Relaxed structures from a DFT study of the reaction SiCl2(g) → SiCl2* (addition to dangling bonds; the Si atom bridges the two sites) at the two atoms of one dimer (bare Ge and bare Ge) on clean Si(001)-2×1

They can include metastable forms and reference structures, such as a clean host or a free molecule. Learned potentials proposed many of the starting structures, and made any amorphous part.

A slab (Cl2Ge2H32Si111), relaxed in r2SCAN+rVV10 with the first 64 atoms held:
147
Lattice="15.3748 0 0 0 15.3748 0 0 0 27.5" pbc="T T F"
H 1.922 0.789 6
H 5.766 0.789 6
H 9.609 0.789 6
H 13.453 0.789 6
H 1.922 3.055 6
H 5.766 3.055 6
H 9.609 3.055 6
H 13.453 3.055 6
H 1.922 4.633 6
H 5.766 4.633 6
H 9.609 4.633 6
H 13.453 4.633 6
H 1.922 6.899 6
H 5.766 6.899 6
H 9.609 6.899 6
H 13.453 6.899 6
H 1.922 8.476 6
H 5.766 8.476 6
H 9.609 8.476 6
H 13.453 8.476 6
H 1.922 10.742 6
H 5.766 10.742 6
H 9.609 10.742 6
H 13.453 10.742 6
H 1.922 12.32 6
H 5.766 12.32 6
H 9.609 12.32 6
H 13.453 12.32 6
H 1.922 14.586 6
H 5.766 14.586 6
H 9.609 14.586 6
H 13.453 14.586 6
Si 1.922 1.922 6.968
Si 5.766 1.922 6.968
Si 9.609 1.922 6.968
Si 13.453 1.922 6.968
Si 1.922 5.766 6.968
Si 5.766 5.766 6.968
Si 9.609 5.766 6.968
Si 13.453 5.766 6.968
Si 1.922 9.609 6.968
Si 5.766 9.609 6.968
Si 9.609 9.609 6.968
Si 13.453 9.609 6.968
Si 1.922 13.453 6.968
Si 5.766 13.453 6.968
Si 9.609 13.453 6.968
Si 13.453 13.453 6.968
Si 0 1.922 8.327
Si 3.844 1.922 8.327
Si 7.687 1.922 8.327
Si 11.531 1.922 8.327
Si 0 5.766 8.327
Si 3.844 5.766 8.327
Si 7.687 5.766 8.327
Si 11.531 5.766 8.327
Si 0 9.609 8.327
Si 3.844 9.609 8.327
Si 7.687 9.609 8.327
Si 11.531 9.609 8.327
Si 0 13.453 8.327
Si 3.844 13.453 8.327
Si 7.687 13.453 8.327
Si 11.531 13.453 8.327
Si 3.912 0 9.679
Si 7.679 0 9.679
Si 11.598 0 9.679
Si 15.358 0 9.692
Si 3.849 3.84 9.675
Si 7.659 3.84 9.675
Si 15.299 3.848 9.694
Si 11.544 3.85 9.703
Si 3.908 7.687 9.67
Si 7.686 7.687 9.676
Si 11.585 7.687 9.689
Si 15.33 7.687 9.682
Si 3.85 11.535 9.675
Si 7.659 11.535 9.675
Si 11.544 11.525 9.703
Si 15.299 11.527 9.694
Si 1.961 0 10.941
Si 9.646 0 10.933
Si 1.935 7.687 10.903
Si 1.882 3.841 10.95
Si 9.589 3.872 10.991
Si 9.638 7.688 10.96
Si 1.882 11.532 10.951
Si 9.59 11.503 10.991
Si 5.801 0 11.128
Si 5.749 3.797 11.071
Si 5.8 7.688 11.104
Si 5.749 11.578 11.071
Si 13.479 0.001 11.151
Si 13.422 3.864 11.178
Si 13.465 7.688 11.165
Si 13.421 11.512 11.178
Si 1.929 1.92 12.282
Si 9.62 1.914 12.268
Si 1.908 5.794 12.25
Si 9.588 5.8 12.327
Si 1.908 9.579 12.252
Si 9.588 9.575 12.327
Si 1.929 13.453 12.281
Si 9.62 13.46 12.267
Si 5.821 5.706 12.426
Si 5.82 9.669 12.425
Si 5.785 1.914 12.529
Si 5.785 13.461 12.53
Si 13.434 1.923 12.566
Si 13.415 5.796 12.613
Si 13.413 9.581 12.612
Si 13.434 13.453 12.566
Si 3.82 5.773 13.642
Si 3.82 9.604 13.642
Si 3.769 1.803 13.798
Si 11.41 1.812 13.828
Si 0.102 2.018 13.806
Si 7.798 2.017 13.793
Si 0.127 5.702 13.845
Si 7.747 5.682 13.758
Si 0.125 9.673 13.846
Si 7.747 9.693 13.758
Si 0.102 13.358 13.804
Si 7.799 13.357 13.792
Si 3.769 13.574 13.799
Si 11.409 13.564 13.828
Si 11.373 5.915 13.903
Si 11.373 9.463 13.903
Si 1.005 0 14.547
Si 8.679 0 14.543
Si 2.886 3.822 14.53
Si 10.505 3.851 14.509
Si 10.503 11.527 14.51
Si 2.886 11.556 14.531
Si 1.043 7.688 14.705
Si 3.556 7.689 14.955
Ge 7.836 7.687 15.05
Si 0.663 3.843 15.238
Si 8.283 3.856 15.196
Si 0.662 11.533 15.237
Si 8.282 11.518 15.197
Si 3.236 0.001 15.263
Si 10.899 0.001 15.292
Ge 10.662 7.689 15.551
Si 5.648 7.686 16.288
Cl 5.535 5.995 17.477
Cl 5.535 9.367 17.489
